Relaxed structures from a DFT study of interstitial H in amorphous In-Ga-Zn oxide (In:Ga:Zn = 1:3:2)

They can include metastable forms and reference structures, such as a clean host or a free molecule. Learned potentials proposed many of the starting structures, and made any amorphous part.

A periodic cell (Ga36HIn12O96Zn24, charge +1), relaxed in r2SCAN:
169
Lattice="12.8426 0 0 0 12.8426 0 0 0 12.8426" pbc="T T T"
O 8.295 11.756 0.077
In 2.208 3.112 0.161
O 7.087 1.362 0.342
Ga 5.964 2.847 0.346
O 4.019 8.585 0.315
Ga 10.08 12.088 0.339
In 3.525 6.435 0.437
Zn 10.178 7.739 0.382
O 6.358 9.856 0.421
In 8.882 2.589 0.512
Zn 0.13 5.984 0.522
Zn 12.09 2.912 0.716
O 7.311 4.069 0.696
O 0.814 11.964 0.718
O 1.611 7.206 0.842
O 10.45 3.838 0.945
O 2.229 1.289 1.255
O 4.413 2.998 1.28
O 0.726 4.225 1.315
In 7.337 6.09 1.34
O 9.75 9.405 1.275
In 4.439 10.468 1.305
Ga 7.127 12.623 1.325
O 11.335 6.553 1.373
Zn 7.821 9.518 1.7
O 5.333 12.475 1.903
Zn 4.096 1.176 2.026
O 10.827 11.961 1.995
Ga 10.52 5.152 2.247
Zn 1.234 8.446 2.156
O 4.161 5.774 2.279
O 6.988 7.835 2.344
Ga 1.057 11.238 2.392
O 8.979 1.5 2.463
O 12.7 9.802 2.471
O 2.53 10.093 2.471
Ga 10.89 10.1 2.49
O 11.96 1.939 2.698
O 7.773 11.476 2.66
Zn 1.064 1.601 2.788
O 8.809 5.518 2.777
Ga 10.632 0.726 2.947
Zn 5.074 4.055 2.904
Zn 0.656 4.882 3.141
O 6.316 2.47 3.326
O 5.105 9.789 3.292
O 1.215 12.605 3.588
O 1.474 6.634 3.67
Zn 6.038 11.444 3.698
O 11.561 4.752 3.777
Ga 3.3 6.191 3.819
O 3.486 1.716 3.852
Ga 8.075 2.21 3.922
Zn 5.909 7.958 3.879
O 1.137 3.184 4.044
O 6.299 5.286 4.204
O 10.144 10.029 4.154
Zn 8.939 11.596 4.346
Ga 8.133 5.208 4.498
In 3.414 9.774 4.545
O 10.269 0.179 4.628
Zn 12.061 2.973 4.554
O 3.726 4.515 4.566
Ga 2.652 0.126 4.703
O 4.462 12.282 4.666
O 4.005 7.613 4.768
In 5.435 1.308 4.871
O 8.9 3.553 4.867
O 11.815 7.555 4.934
Ga 0.786 7.625 5.144
O 1.423 9.339 5.14
Ga 2.646 3.064 5.182
O 7.255 11.43 5.311
Zn 10.989 5.837 5.359
O 7.528 1.351 5.511
O 6.972 8.331 5.52
Ga 10.872 9.022 5.478
O 9.119 6.324 5.6
Ga 5.381 4.623 5.729
O 2.493 11.472 5.91
O 2.265 1.345 6.034
O 4.883 2.845 6.205
Ga 6.565 9.961 6.208
Zn 11.148 0.3 6.348
O 4.731 10.048 6.273
Ga 0.824 10.764 6.435
O 12.026 2.253 6.458
O 1.538 6.86 6.619
Ga 8.324 7.645 6.58
O 12.006 9.888 6.623
Zn 3.504 7.241 6.705
Zn 8.123 3.018 6.758
O 1.853 3.707 6.832
O 7 4.622 6.755
O 11.977 5.087 6.848
O 9.624 8.91 6.845
Ga 4.168 11.734 6.823
O 5.39 0.268 7.005
O -0.001 12.416 7.018
O 4.519 5.62 7.051
In 7.61 12.71 7.146
Ga 1.041 2.027 7.213
O 9.643 12.365 7.323
Ga 11.351 3.568 7.686
Zn 10.135 10.605 7.746
Ga 5.325 1.945 7.819
Ga 0.554 5.824 7.798
O 7.244 10.588 7.802
O 9.552 3.496 8.033
Zn 3.272 4.39 8.086
O 7.146 1.842 8.236
O 7.479 7.496 8.231
O 3.732 8.276 8.318
O 1.195 10.191 8.262
In 6.345 5.731 8.35
Zn 12.492 8.952 8.363
O 3.682 11.523 8.585
O 12.426 7.127 8.836
Ga 2.906 9.865 8.812
O 1.052 1.448 8.943
O 4.159 2.841 8.889
O 1.823 5.283 9.027
In 0.13 12.283 9.102
O 12.094 3.711 9.333
O 11.421 10.38 9.282
In 7.048 9.262 9.361
Ga 9.155 4.086 9.731
O 4.764 5.738 9.698
O 11.524 0.874 9.94
Ga 4.211 7.503 9.926
O 7.506 5.024 10.023
O 5.358 0.685 10.224
Zn 7.162 1.506 10.218
Ga 12.789 2.284 10.231
O 8.515 0.036 10.284
O 10.047 5.628 10.276
Ga 11.624 6.533 10.396
O 8.755 9.855 10.532
O 6.298 10.853 10.544
Ga 4.28 2.124 10.575
O 5.862 8.088 10.617
O 3.402 9.78 10.56
In 4.43 11.67 10.624
Ga 9.956 1.061 10.787
Ga 1.824 5.668 10.789
Ga 10.546 9.73 10.767
O 8.926 2.653 10.9
O 1.067 12.148 10.983
Zn 8.448 6.386 11.052
O 2.82 7.201 11.086
Zn 5.74 5.068 11.23
Ga 7.875 11.402 11.171
O 5.61 3.147 11.399
O 0.116 5.84 11.429
O 11.098 8.087 11.386
O 2.877 1.627 11.577
H 12.723 8.704 11.934
O 0.311 2.47 12.016
O 2.895 4.775 12.028
Zn 2.444 8.908 11.996
O 0.583 9.378 12.047
O 11.076 11.078 11.986
Ga 0.07 11.134 12.124
Ga 2.161 0.121 12.516
Ga 5.792 8.312 12.472
O 3.6 11.776 12.588
O 10.246 1.016 12.653
O 5.658 6.387 12.723
O 8.379 7.18 12.686

A periodic cell (Ga36HIn12O96Zn24, charge +1), relaxed in HSE06:
169
Lattice="12.8426 0 0 0 12.8426 0 0 0 12.8426" pbc="T T T"
In 2.191 3.114 0.14
O 8.281 11.752 0.067
O 3.999 8.59 0.307
Ga 10.062 12.091 0.335
O 7.09 1.369 0.378
Ga 5.97 2.854 0.354
Zn 10.196 7.74 0.395
O 6.337 9.841 0.43
In 8.875 2.586 0.543
Zn 0.136 5.973 0.519
In 3.524 6.441 0.451
Zn 12.088 2.914 0.721
O 7.314 4.075 0.702
O 0.824 11.976 0.709
O 1.616 7.189 0.862
O 10.442 3.828 0.954
O 2.23 1.303 1.236
O 4.425 3 1.288
O 0.724 4.213 1.316
In 7.35 6.097 1.332
O 9.754 9.406 1.282
In 4.428 10.467 1.298
Ga 7.098 12.603 1.309
O 11.339 6.535 1.375
Zn 7.817 9.503 1.694
O 5.312 12.46 1.885
Zn 4.091 1.189 2.027
O 10.807 11.969 1.987
Zn 1.232 8.48 2.116
Ga 10.516 5.144 2.25
O 4.157 5.782 2.285
O 6.998 7.821 2.352
Ga 1.063 11.252 2.381
O 8.996 1.528 2.486
O 12.699 9.828 2.461
O 2.526 10.102 2.459
Ga 10.89 10.115 2.486
O 11.968 1.926 2.705
O 7.756 11.484 2.652
Zn 1.076 1.605 2.785
O 8.806 5.513 2.776
Zn 5.064 4.053 2.916
Ga 10.631 0.728 2.95
Zn 0.648 4.877 3.144
O 6.31 2.459 3.337
O 5.081 9.788 3.285
O 1.236 12.61 3.575
O 1.48 6.607 3.695
Zn 6.025 11.435 3.694
O 11.55 4.747 3.783
Ga 3.3 6.183 3.827
O 3.482 1.716 3.857
Ga 8.062 2.209 3.93
Zn 5.906 7.964 3.878
O 1.139 3.184 4.046
O 10.157 10.026 4.149
O 6.299 5.272 4.227
Zn 8.936 11.586 4.334
Ga 8.132 5.209 4.493
In 3.405 9.76 4.541
O 10.276 0.164 4.622
Zn 12.069 2.968 4.55
O 3.729 4.51 4.571
Ga 2.656 0.128 4.704
O 4.469 12.303 4.671
O 3.997 7.609 4.768
In 5.43 1.316 4.875
O 8.874 3.552 4.877
O 11.824 7.556 4.946
Ga 0.795 7.618 5.144
O 1.429 9.333 5.137
Ga 2.643 3.06 5.179
O 7.253 11.414 5.304
Zn 10.99 5.843 5.368
O 7.518 1.337 5.506
O 6.971 8.335 5.521
Ga 10.88 9.023 5.473
O 9.109 6.319 5.605
Ga 5.382 4.618 5.745
O 2.493 11.47 5.899
O 2.25 1.342 6.026
O 4.887 2.839 6.206
Ga 6.553 9.958 6.206
O 4.723 10.054 6.249
Zn 11.14 0.296 6.349
Ga 0.831 10.76 6.443
O 12.03 2.257 6.464
O 1.533 6.868 6.631
Ga 8.324 7.652 6.574
O 12.012 9.883 6.619
Zn 3.503 7.228 6.71
Zn 8.126 3.022 6.766
O 1.864 3.694 6.83
O 6.984 4.608 6.789
O 9.625 8.913 6.83
Ga 4.17 11.735 6.809
O 11.984 5.091 6.858
O 5.389 0.264 7.006
O 12.829 12.396 7.035
O 4.52 5.612 7.061
In 7.603 12.697 7.117
Ga 1.04 2.031 7.209
O 9.627 12.352 7.313
Ga 11.355 3.574 7.688
Zn 10.159 10.604 7.741
Ga 5.333 1.94 7.81
Ga 0.553 5.836 7.81
O 7.21 10.587 7.8
O 9.56 3.503 8.037
Zn 3.271 4.373 8.09
O 7.148 1.816 8.222
O 7.472 7.505 8.222
O 3.748 8.279 8.315
O 1.214 10.179 8.25
In 6.354 5.739 8.357
Zn 12.505 8.959 8.364
O 3.704 11.516 8.574
O 12.428 7.133 8.843
Ga 2.922 9.866 8.797
O 1.039 1.449 8.934
O 4.177 2.825 8.895
O 1.821 5.277 9.032
In 0.124 12.301 9.106
O 12.098 3.703 9.328
O 11.428 10.378 9.287
In 7.049 9.265 9.355
Ga 9.161 4.09 9.732
O 4.786 5.749 9.699
Ga 4.216 7.501 9.917
O 11.525 0.875 9.958
O 7.519 5.037 10.025
Zn 7.18 1.477 10.19
Ga 12.788 2.286 10.227
O 8.536 0.027 10.295
O 5.37 0.678 10.263
O 10.064 5.626 10.271
Ga 11.629 6.544 10.399
O 3.399 9.795 10.545
O 8.76 9.853 10.515
O 6.307 10.849 10.543
Ga 4.294 2.119 10.583
O 5.854 8.108 10.611
In 4.444 11.661 10.614
Ga 9.957 1.073 10.797
Ga 1.826 5.678 10.789
Ga 10.548 9.738 10.768
O 8.925 2.653 10.884
O 1.051 12.147 10.975
Zn 8.477 6.385 11.053
O 2.824 7.206 11.069
Zn 5.75 5.075 11.233
Ga 7.884 11.395 11.16
O 5.588 3.161 11.422
O 0.122 5.855 11.425
O 11.107 8.1 11.384
O 2.873 1.634 11.566
H 12.721 8.727 11.935
O 0.306 2.485 12.007
Zn 2.439 8.914 11.963
O 11.071 11.084 11.991
O 2.874 4.794 12.051
O 0.578 9.389 12.101
Ga 0.064 11.147 12.128
Ga 2.173 0.124 12.505
Ga 5.762 8.319 12.461
O 3.601 11.773 12.566
O 10.223 1.018 12.659
O 5.655 6.404 12.726
O 8.407 7.157 12.696

A periodic cell (Ga36HIn12O96Zn24, charge -1), relaxed in r2SCAN:
169
Lattice="12.8426 0 0 0 12.8426 0 0 0 12.8426" pbc="T T T"
O 8.345 11.792 0.037
In 2.191 3.084 0.165
Ga 10.155 12.106 0.246
O 7.018 1.314 0.372
In 8.824 2.542 0.429
Ga 5.909 2.811 0.389
Zn 10.172 7.683 0.373
O 3.998 8.605 0.361
Zn 0.115 5.814 0.468
In 3.501 6.459 0.489
O 6.354 9.854 0.468
Zn 12.002 2.785 0.603
O 7.243 4.038 0.736
O 0.762 12.013 0.743
O 10.381 3.825 0.824
O 1.576 6.925 1.124
O 2.211 1.267 1.28
O 4.368 2.959 1.338
O 0.68 4.087 1.309
O 11.346 6.486 1.329
O 9.717 9.3 1.334
Ga 7.127 12.566 1.322
In 7.302 6.064 1.358
In 4.422 10.485 1.35
Zn 0.728 8.512 1.467
Zn 7.8 9.463 1.754
O 10.724 11.96 1.965
O 5.326 12.459 1.953
Zn 4.048 1.143 2.081
Ga 10.49 5.075 2.177
O 11.967 1.792 2.296
O 4.168 5.75 2.318
O 8.963 1.51 2.435
O 6.972 7.79 2.398
Ga 1.048 11.294 2.424
O 12.656 9.864 2.451
Ga 10.832 10.14 2.472
O 2.619 10.369 2.546
O 7.757 11.443 2.67
Zn 0.958 1.617 2.798
O 8.798 5.477 2.763
Ga 10.643 0.763 2.903
Zn 5.061 4.037 2.929
Zn 0.608 4.815 3.073
O 5.114 9.746 3.335
O 6.288 2.45 3.361
O 11.513 4.725 3.714
Zn 6.01 11.421 3.727
O 1.102 12.649 3.664
Ga 3.252 6.127 3.841
O 3.433 1.693 3.917
Ga 8.063 2.186 3.911
O 1.437 6.348 3.888
Zn 5.851 7.901 3.912
O 1.064 3.133 4.13
O 6.269 5.273 4.217
O 10.145 10.08 4.162
Zn 8.931 11.639 4.357
Ga 8.101 5.191 4.481
In 3.359 9.722 4.515
O 10.299 0.213 4.594
O 3.723 4.45 4.605
Ga 2.577 0.128 4.742
O 4.432 12.293 4.728
O 3.955 7.56 4.786
In 5.424 1.297 4.911
O 8.848 3.54 4.872
O 11.793 7.578 4.878
Zn 12.24 3.44 5.08
Ga 2.613 3.037 5.234
Zn 10.906 5.902 5.24
Ga 0.77 7.535 5.156
O 1.419 9.255 5.197
O 7.242 11.398 5.324
O 7.538 1.303 5.503
Ga 10.864 9.033 5.455
O 9.062 6.343 5.56
O 6.918 8.306 5.551
Ga 5.362 4.608 5.758
O 2.443 11.454 5.902
O 2.231 1.337 6.133
Ga 6.512 9.94 6.22
Zn 11.175 0.272 6.329
O 4.885 2.818 6.261
O 4.678 10.028 6.264
O 11.956 4.898 6.537
Ga 0.825 10.696 6.481
O 11.978 2.188 6.634
Ga 8.301 7.653 6.58
O 11.996 9.846 6.638
O 1.444 6.8 6.698
Zn 3.401 7.161 6.744
Zn 8.099 3.01 6.753
O 6.983 4.615 6.753
O 9.603 8.912 6.809
Ga 4.15 11.732 6.775
O 1.799 3.706 6.912
O 5.407 0.235 7.039
O 4.53 5.609 7.081
O 12.836 12.348 7.112
In 7.621 12.666 7.167
Ga 0.988 2 7.313
O 9.662 12.285 7.271
Ga 11.239 3.59 7.743
Ga 0.572 5.546 7.817
O 7.17 10.567 7.82
Zn 10.238 10.558 7.768
Ga 5.329 1.897 7.867
O 9.452 3.723 7.995
Zn 3.345 4.393 8.139
O 7.164 1.821 8.23
O 7.511 7.488 8.255
O 3.794 8.229 8.319
Zn 12.552 8.776 8.325
O 1.23 10.044 8.251
In 6.434 5.691 8.399
O 3.661 11.53 8.55
O 12.333 6.95 8.733
Ga 2.967 9.829 8.756
O 4.108 2.778 8.903
O 12.574 4.129 8.917
O 0.745 1.47 9.048
O 2.044 5.476 9.031
In 0.042 12.218 9.204
O 11.476 10.189 9.288
In 7.07 9.249 9.398
O 4.85 5.711 9.739
O 10.876 2.472 9.814
Ga 9.229 3.864 9.85
Ga 4.245 7.456 9.935
H 11.267 12.812 10.039
O 7.572 4.99 10.08
O 8.56 0.022 10.158
O 5.346 0.705 10.201
Zn 7.149 1.465 10.241
Ga 12.705 2.716 10.152
O 10.176 5.354 10.434
Ga 11.642 6.45 10.364
O 3.48 9.785 10.504
O 8.794 9.881 10.502
Ga 10.024 1.07 10.645
Ga 4.25 2.125 10.614
O 6.332 10.883 10.567
In 4.447 11.675 10.598
O 5.861 8.109 10.652
Ga 1.905 5.699 10.806
Ga 10.578 9.623 10.786
O 8.606 2.554 11.038
O 1.075 11.999 11.012
Zn 8.627 6.267 11.112
Ga 7.939 11.433 11.126
O 2.889 7.229 11.168
Zn 5.849 5.072 11.284
O 10.868 7.903 11.295
O 0.172 5.798 11.385
O 5.503 3.172 11.471
O 2.839 1.579 11.582
O 0.295 2.628 11.892
Zn 2.501 9.037 11.937
O 2.896 4.771 12.078
O 11.137 10.916 12.051
Ga 0.153 10.946 12.218
Ga 2.144 0.073 12.543
O 10.326 1.008 12.514
Ga 5.769 8.32 12.505
O 0.715 9.26 12.465
O 3.611 11.761 12.566
O 8.363 7.111 12.708
O 5.634 6.403 12.762

A periodic cell (Ga36HIn12O96Zn24, charge -1), relaxed in HSE06:
169
Lattice="12.8426 0 0 0 12.8426 0 0 0 12.8426" pbc="T T T"
O 8.325 11.783 0.027
In 2.174 3.091 0.151
Ga 10.133 12.097 0.246
O 7.025 1.321 0.406
Ga 5.914 2.815 0.395
Zn 10.179 7.684 0.38
O 3.988 8.604 0.354
In 8.817 2.543 0.452
Zn 0.127 5.83 0.472
In 3.504 6.459 0.503
O 6.335 9.841 0.472
Zn 12.004 2.797 0.616
O 7.242 4.044 0.741
O 0.781 12.017 0.734
O 10.372 3.815 0.836
O 1.586 6.946 1.116
O 2.212 1.284 1.263
O 4.382 2.958 1.346
O 0.683 4.096 1.31
O 11.342 6.472 1.326
O 9.723 9.304 1.335
In 4.408 10.479 1.342
Ga 7.098 12.547 1.306
In 7.311 6.069 1.35
Zn 0.765 8.55 1.455
Zn 7.798 9.452 1.744
O 5.305 12.444 1.932
O 10.704 11.961 1.96
Zn 4.042 1.153 2.084
Ga 10.484 5.073 2.178
O 11.974 1.774 2.291
O 4.164 5.753 2.325
O 6.978 7.778 2.401
O 12.659 9.885 2.442
Ga 1.058 11.301 2.414
O 8.978 1.537 2.456
Ga 10.838 10.146 2.468
O 2.61 10.348 2.533
O 7.74 11.45 2.661
Zn 0.964 1.616 2.794
O 8.792 5.471 2.762
Ga 10.642 0.763 2.9
Zn 5.051 4.03 2.942
Zn 0.6 4.815 3.079
O 5.094 9.747 3.327
O 6.282 2.432 3.373
O 1.127 12.65 3.649
O 11.503 4.728 3.715
Zn 5.998 11.416 3.719
O 3.427 1.697 3.924
Ga 8.053 2.182 3.92
Ga 3.257 6.121 3.85
O 1.445 6.347 3.889
Zn 5.851 7.915 3.909
O 1.058 3.135 4.131
O 6.268 5.248 4.239
O 10.152 10.069 4.153
Zn 8.931 11.627 4.341
Ga 8.099 5.186 4.476
In 3.351 9.711 4.506
O 10.311 0.196 4.585
O 3.721 4.446 4.614
Ga 2.579 0.132 4.748
O 4.434 12.31 4.726
O 3.952 7.557 4.786
In 5.419 1.301 4.917
O 8.827 3.536 4.88
O 11.807 7.579 4.896
Zn 12.243 3.449 5.086
Ga 2.603 3.036 5.229
Zn 10.903 5.911 5.241
Ga 0.783 7.529 5.162
O 1.43 9.246 5.201
O 7.241 11.391 5.315
O 7.529 1.293 5.504
O 6.924 8.315 5.546
Ga 10.876 9.038 5.451
O 9.05 6.334 5.564
Ga 5.363 4.6 5.775
O 2.442 11.457 5.898
O 2.213 1.339 6.128
Ga 6.504 9.942 6.213
O 4.675 10.035 6.238
Zn 11.17 0.267 6.331
O 4.891 2.81 6.264
O 11.952 4.9 6.539
Ga 0.837 10.692 6.5
O 11.977 2.191 6.638
Ga 8.304 7.66 6.571
O 12.001 9.855 6.63
O 1.449 6.782 6.699
Zn 8.097 3.01 6.765
O 6.97 4.6 6.787
Zn 3.408 7.15 6.751
O 9.612 8.909 6.796
Ga 4.149 11.729 6.769
O 1.802 3.698 6.908
O 5.402 0.229 7.037
O 4.53 5.596 7.091
O 12.831 12.334 7.141
In 7.616 12.655 7.141
Ga 0.984 2.01 7.312
O 9.649 12.279 7.265
Ga 11.241 3.598 7.735
Ga 0.57 5.553 7.83
O 7.153 10.564 7.813
Zn 10.252 10.558 7.761
Ga 5.333 1.89 7.859
O 9.461 3.698 8.011
Zn 3.342 4.374 8.138
O 7.16 1.793 8.225
O 7.508 7.495 8.243
O 1.257 9.995 8.225
O 3.82 8.227 8.318
Zn 12.556 8.781 8.327
In 6.451 5.697 8.408
O 3.679 11.514 8.544
O 12.339 6.952 8.738
Ga 2.982 9.82 8.748
O 4.126 2.763 8.909
O 12.563 4.13 8.913
O 0.737 1.493 9.046
O 2.038 5.444 9.044
In 0.013 12.274 9.22
O 11.476 10.184 9.287
In 7.073 9.252 9.388
O 4.877 5.719 9.738
O 10.874 2.472 9.845
Ga 9.238 3.866 9.86
Ga 4.263 7.453 9.93
H 11.258 12.814 10.043
O 7.587 5 10.083
O 8.57 0.024 10.179
O 5.347 0.693 10.239
Zn 7.154 1.451 10.226
Ga 12.697 2.731 10.154
O 10.19 5.356 10.427
Ga 11.648 6.459 10.367
O 3.479 9.79 10.495
O 8.795 9.881 10.486
Ga 4.257 2.117 10.62
O 5.866 8.123 10.646
O 6.338 10.878 10.555
In 4.457 11.661 10.59
Ga 10.001 1.097 10.677
Ga 1.911 5.707 10.812
Ga 10.578 9.628 10.781
O 8.598 2.562 11.046
O 1.057 12.018 11.002
Zn 8.651 6.273 11.107
Ga 7.941 11.425 11.114
O 2.905 7.227 11.152
Zn 5.858 5.069 11.285
O 10.861 7.908 11.288
O 0.182 5.823 11.385
O 5.491 3.174 11.486
O 2.831 1.593 11.577
O 0.29 2.658 11.89
Zn 2.499 9.025 11.915
O 11.132 10.925 12.046
O 2.882 4.786 12.101
Ga 0.149 10.966 12.211
Ga 2.156 0.08 12.534
O 10.3 1.001 12.53
Ga 5.749 8.321 12.495
O 0.721 9.287 12.456
O 3.61 11.76 12.547
O 8.38 7.09 12.716
O 5.633 6.414 12.763

A periodic cell (Ga36In12O96Zn24), relaxed in r2SCAN:
168
Lattice="12.8426 0 0 0 12.8426 0 0 0 12.8426" pbc="T T T"
In 2.22 3.151 0.135
O 8.365 11.846 0.08
O 3.975 8.715 0.239
Ga 10.18 12.18 0.232
O 7.06 1.375 0.371
Ga 5.936 2.866 0.351
In 8.838 2.616 0.505
Zn 0.103 5.866 0.515
In 3.463 6.573 0.459
Zn 10.143 7.703 0.457
O 6.356 9.86 0.538
Zn 12.005 2.798 0.554
O 0.729 12.105 0.609
O 7.255 4.107 0.701
O 10.411 3.878 0.821
O 1.554 7.015 1.118
O 2.233 1.311 1.23
O 4.388 3.018 1.286
O 0.682 4.106 1.289
Zn 0.748 8.649 1.266
O 9.713 9.368 1.325
In 4.416 10.536 1.321
In 7.267 6.116 1.399
O 11.328 6.507 1.385
Ga 7.153 12.625 1.352
Zn 7.814 9.476 1.794
O 10.739 12.018 1.949
O 5.328 12.496 1.915
Zn 4.069 1.19 2.001
Ga 10.494 5.085 2.224
O 11.933 1.842 2.272
O 4.156 5.826 2.28
O 12.652 9.932 2.316
Ga 1.016 11.37 2.283
O 8.979 1.557 2.462
O 7.009 7.818 2.515
Ga 10.836 10.201 2.461
O 2.596 10.451 2.46
Zn 0.933 1.675 2.706
O 7.747 11.506 2.724
O 8.777 5.446 2.77
Ga 10.656 0.786 2.94
Zn 5.051 4.093 2.893
Zn 0.562 4.767 3.079
O 6.304 2.515 3.329
O 5.042 9.77 3.393
O 1.054 12.704 3.543
Zn 6.016 11.405 3.739
O 3.447 1.707 3.832
O 11.482 4.705 3.781
Ga 3.216 6.148 3.798
Ga 8.062 2.218 3.926
O 1.397 6.292 3.886
Zn 5.805 7.927 3.963
O 1.058 3.1 4.127
O 6.26 5.318 4.232
O 10.164 10.111 4.152
In 3.24 9.727 4.442
Zn 8.919 11.644 4.438
O 3.737 4.468 4.536
Ga 8.086 5.225 4.488
Ga 2.536 0.151 4.595
O 10.323 0.214 4.625
O 4.42 12.319 4.721
In 5.433 1.313 4.832
O 3.87 7.589 4.778
O 8.801 3.565 4.943
O 11.696 7.511 4.901
Zn 12.251 3.431 5.125
Ga 0.676 7.468 5.122
O 1.315 9.194 5.069
Ga 2.662 3.037 5.156
O 7.517 1.24 5.439
Zn 10.845 5.839 5.371
Ga 10.794 9.002 5.446
O 7.17 11.323 5.373
O 8.997 6.387 5.592
Ga 5.365 4.614 5.742
O 6.715 8.325 5.688
O 2.371 11.417 5.688
O 2.328 1.287 6.08
O 4.893 2.822 6.184
Ga 0.768 10.604 6.319
Zn 11.223 0.218 6.382
Ga 6.332 9.972 6.355
O 12.057 2.115 6.637
Ga 8.222 7.722 6.585
O 11.972 9.773 6.626
O 4.466 10.132 6.574
O 11.892 4.8 6.652
O 1.327 6.789 6.706
Zn 3.28 7.073 6.696
Ga 3.995 11.949 6.669
Zn 8.101 3.049 6.787
O 1.855 3.712 6.815
O 6.944 4.62 6.834
O 9.505 8.992 6.763
O 5.384 0.26 7.048
O 4.482 5.59 7.044
O 0.091 12.267 7.043
In 7.61 12.649 7.141
Ga 1.083 2.043 7.22
O 9.652 12.229 7.225
Ga 5.347 1.946 7.801
Zn 10.34 10.563 7.8
Ga 11.278 3.372 7.87
Ga 0.466 5.524 7.867
O 7.03 10.64 7.914
O 9.492 3.57 8.11
Zn 3.299 4.405 8.13
O 1.385 9.966 8.068
O 7.18 1.825 8.186
O 3.871 8.11 8.223
O 7.497 7.537 8.289
Zn 12.629 8.744 8.322
In 6.304 5.816 8.368
Ga 3.229 9.83 8.368
O 3.288 11.82 8.457
O 12.297 6.919 8.776
O 4.174 2.844 8.863
In 1.146 12.177 8.851
O 1.176 1.473 8.951
O 12.591 3.952 9.011
O 1.968 5.443 9.021
O 11.469 10.015 9.278
In 7.084 9.287 9.453
O 11.249 1.733 9.567
O 4.763 5.741 9.747
Ga 8.982 4.106 9.791
Ga 4.216 7.51 9.923
Ga 0.044 2.439 10.118
O 7.479 5.179 10.087
O 8.592 0.066 10.212
O 5.362 0.733 10.16
Zn 7.167 1.486 10.182
O 3.593 9.849 10.199
O 10.11 5.411 10.436
Ga 11.607 6.48 10.423
In 4.462 11.731 10.547
Ga 4.294 2.182 10.564
O 8.781 9.912 10.562
Ga 9.937 1.249 10.675
O 5.852 8.12 10.651
O 6.33 10.914 10.665
Ga 1.863 5.762 10.79
Ga 10.571 9.616 10.791
O 8.687 2.676 10.942
O 1.125 12.144 10.908
Zn 8.625 6.429 11.148
O 2.819 7.33 11.105
Ga 7.951 11.474 11.177
Zn 5.766 5.147 11.298
O 5.574 3.207 11.416
O 0.147 5.837 11.426
O 10.805 7.901 11.372
O 2.901 1.649 11.556
Zn 2.573 9.228 11.721
O 0.347 2.549 11.888
O 11.123 11.053 11.929
Ga 0.138 11.07 12.037
O 2.894 4.861 12.058
O 0.775 9.403 12.275
Ga 2.159 0.149 12.488
O 10.317 1.098 12.503
Ga 5.782 8.369 12.494
O 3.567 11.746 12.478
O 5.607 6.466 12.784
O 8.304 7.207 12.767
